Relaxed structures from a DFT study of these cases:
- the reaction tBuCOOH → O2CtBu* + H* (by O-H scission, with the H going to the surface's N; tBuCOOH = pivalic acid) on bare TiN(100)
- pivalic acid adsorbed on bare TiN(100)

They can include metastable forms and reference structures, such as a clean host or a free molecule. Learned potentials proposed many of the starting structures, and made any amorphous part.

A slab (C5H10N52O2Ti52), relaxed in r2SCAN+rVV10 with the first 52 atoms held:
121
Lattice="10.77 0 0 0 10.77 0 0 0 27.5" pbc="T T F"
N 0 0 6
Ti 2.071 0.414 6
N 4.142 0.828 6
Ti 6.214 1.243 6
N 8.285 1.657 6
Ti 10.356 2.071 6
N 1.657 2.485 6
Ti 3.728 2.9 6
N 5.799 3.314 6
Ti 7.87 3.728 6
N 9.942 4.142 6
Ti 1.243 4.557 6
N 3.314 4.971 6
Ti 5.385 5.385 6
N 7.456 5.799 6
Ti 9.527 6.214 6
N 0.828 6.628 6
Ti 2.9 7.042 6
N 4.971 7.456 6
Ti 7.042 7.87 6
N 9.113 8.285 6
Ti 0.414 8.699 6
N 2.485 9.113 6
Ti 4.557 9.527 6
N 6.628 9.942 6
Ti 8.699 10.356 6
Ti 0 0 8.112
N 2.071 0.414 8.112
Ti 4.142 0.828 8.112
N 6.214 1.243 8.112
Ti 8.285 1.657 8.112
N 10.356 2.071 8.112
Ti 1.657 2.485 8.112
N 3.728 2.9 8.112
Ti 5.799 3.314 8.112
N 7.87 3.728 8.112
Ti 9.942 4.142 8.112
N 1.243 4.557 8.112
Ti 3.314 4.971 8.112
N 5.385 5.385 8.112
Ti 7.456 5.799 8.112
N 9.527 6.214 8.112
Ti 0.828 6.628 8.112
N 2.9 7.042 8.112
Ti 4.971 7.456 8.112
N 7.042 7.87 8.112
Ti 9.113 8.285 8.112
N 0.414 8.699 8.112
Ti 2.485 9.113 8.112
N 4.557 9.527 8.112
Ti 6.628 9.942 8.112
N 8.699 10.356 8.112
Ti 2.051 0.404 10.237
N 4.138 0.828 10.236
Ti 6.213 1.246 10.216
N 8.285 1.656 10.234
Ti 10.359 2.053 10.227
N 1.658 2.483 10.24
Ti 3.731 2.898 10.218
N 5.801 3.314 10.234
Ti 7.87 3.734 10.214
N 9.941 4.142 10.236
Ti 1.242 4.556 10.227
N 3.316 4.969 10.235
Ti 5.388 5.384 10.218
N 7.459 5.802 10.239
Ti 9.527 6.239 10.236
N 0.828 6.628 10.237
Ti 2.894 7.042 10.227
N 4.976 7.456 10.235
Ti 7.057 7.874 10.228
Ti 0.406 8.706 10.217
N 2.483 9.11 10.237
Ti 4.552 9.527 10.225
N 6.63 9.944 10.236
Ti 8.721 10.342 10.225
N 9.116 8.287 10.269
N 0.001 10.767 10.271
Ti 4.145 0.847 12.231
Ti 8.261 1.668 12.221
Ti 1.667 2.502 12.239
Ti 5.8 3.316 12.23
Ti 9.932 4.119 12.228
Ti 3.334 4.965 12.231
Ti 7.46 5.782 12.236
Ti 0.846 6.52 12.221
Ti 4.997 7.444 12.229
Ti 2.594 9.123 12.221
Ti 6.599 9.959 12.228
N 8.667 10.378 12.296
Ti 10.748 0.105 12.357
N 2.079 0.412 12.388
N 6.21 1.252 12.387
N 10.346 2.083 12.395
N 3.734 2.9 12.388
N 7.865 3.731 12.386
N 1.251 4.543 12.403
N 5.387 5.38 12.388
N 9.534 6.206 12.385
N 2.908 7.035 12.387
N 7.031 7.868 12.397
Ti 9.006 8.276 12.355
N 0.47 8.665 12.434
N 4.566 9.532 12.405
H 0.373 8.711 13.452
O 9.223 8.651 14.43
O 10.418 10.548 14.445
C 9.572 9.755 14.949
H 7.239 0.33 15.129
H 6.974 9.378 15.482
C 7.378 10.313 15.878
H 9.297 1.501 16.074
C 8.864 10.151 16.244
C 9.413 0.691 16.795
H 6.805 10.594 16.764
H 8.644 8.082 16.87
H 10.475 0.607 17.029
C 9.02 9.024 17.27
H 10.068 8.889 17.545
H 8.877 0.961 17.708
H 8.461 9.269 18.175

A slab (C5H10N52O2Ti52), relaxed in r2SCAN+rVV10 with the first 52 atoms held:
121
Lattice="10.77 0 0 0 10.77 0 0 0 27.5" pbc="T T F"
N 0 0 6
Ti 2.071 0.414 6
N 4.142 0.828 6
Ti 6.214 1.243 6
N 8.285 1.657 6
Ti 10.356 2.071 6
N 1.657 2.485 6
Ti 3.728 2.9 6
N 5.799 3.314 6
Ti 7.87 3.728 6
N 9.942 4.142 6
Ti 1.243 4.557 6
N 3.314 4.971 6
Ti 5.385 5.385 6
N 7.456 5.799 6
Ti 9.527 6.214 6
N 0.828 6.628 6
Ti 2.9 7.042 6
N 4.971 7.456 6
Ti 7.042 7.87 6
N 9.113 8.285 6
Ti 0.414 8.699 6
N 2.485 9.113 6
Ti 4.557 9.527 6
N 6.628 9.942 6
Ti 8.699 10.356 6
Ti 0 0 8.112
N 2.071 0.414 8.112
Ti 4.142 0.828 8.112
N 6.214 1.243 8.112
Ti 8.285 1.657 8.112
N 10.356 2.071 8.112
Ti 1.657 2.485 8.112
N 3.728 2.9 8.112
Ti 5.799 3.314 8.112
N 7.87 3.728 8.112
Ti 9.942 4.142 8.112
N 1.243 4.557 8.112
Ti 3.314 4.971 8.112
N 5.385 5.385 8.112
Ti 7.456 5.799 8.112
N 9.527 6.214 8.112
Ti 0.828 6.628 8.112
N 2.9 7.042 8.112
Ti 4.971 7.456 8.112
N 7.042 7.87 8.112
Ti 9.113 8.285 8.112
N 0.414 8.699 8.112
Ti 2.485 9.113 8.112
N 4.557 9.527 8.112
Ti 6.628 9.942 8.112
N 8.699 10.356 8.112
Ti 2.052 0.404 10.235
N 4.138 0.828 10.237
Ti 6.214 1.247 10.217
N 8.284 1.656 10.235
Ti 10.357 2.053 10.228
N 1.657 2.483 10.24
Ti 3.73 2.897 10.218
N 5.801 3.315 10.234
Ti 7.869 3.735 10.215
N 9.941 4.141 10.237
Ti 1.243 4.555 10.228
N 3.316 4.968 10.236
Ti 5.389 5.383 10.219
N 7.459 5.802 10.24
Ti 9.526 6.239 10.237
N 0.827 6.628 10.238
Ti 2.894 7.041 10.228
N 4.976 7.455 10.235
Ti 7.059 7.873 10.228
Ti 0.405 8.704 10.216
N 2.483 9.11 10.236
Ti 4.551 9.527 10.224
N 6.63 9.943 10.234
Ti 8.723 10.343 10.223
N 9.116 8.288 10.27
N 0.002 10.767 10.27
Ti 4.146 0.846 12.231
Ti 8.259 1.667 12.225
Ti 1.668 2.501 12.239
Ti 5.8 3.315 12.231
Ti 9.931 4.118 12.229
Ti 3.335 4.964 12.231
Ti 7.46 5.784 12.237
Ti 0.845 6.518 12.221
Ti 4.997 7.444 12.229
Ti 2.595 9.123 12.22
Ti 6.599 9.956 12.223
N 8.668 10.379 12.297
Ti 10.748 0.105 12.356
N 2.08 0.411 12.384
N 6.21 1.251 12.388
N 10.347 2.082 12.397
N 3.734 2.899 12.388
N 7.864 3.731 12.386
N 1.251 4.542 12.404
N 5.387 5.38 12.388
N 9.533 6.207 12.388
N 2.908 7.035 12.387
N 7.031 7.868 12.397
Ti 9.007 8.281 12.357
N 0.467 8.66 12.435
N 4.566 9.532 12.404
H 0.397 8.724 13.453
O 9.196 8.688 14.443
O 10.476 10.53 14.431
C 9.625 9.756 14.966
H 7.399 0.452 15.296
H 8.829 1.468 15.574
C 8.205 0.68 16.001
H 7.34 8.857 16.251
C 9.047 10.199 16.308
H 0.053 0.566 16.824
H 7.75 1.056 16.92
C 8.166 9.113 16.916
H 8.736 8.201 17.099
C 10.187 10.567 17.261
H 0.035 9.695 17.485
H 7.754 9.46 17.866
H 9.777 0.171 18.202
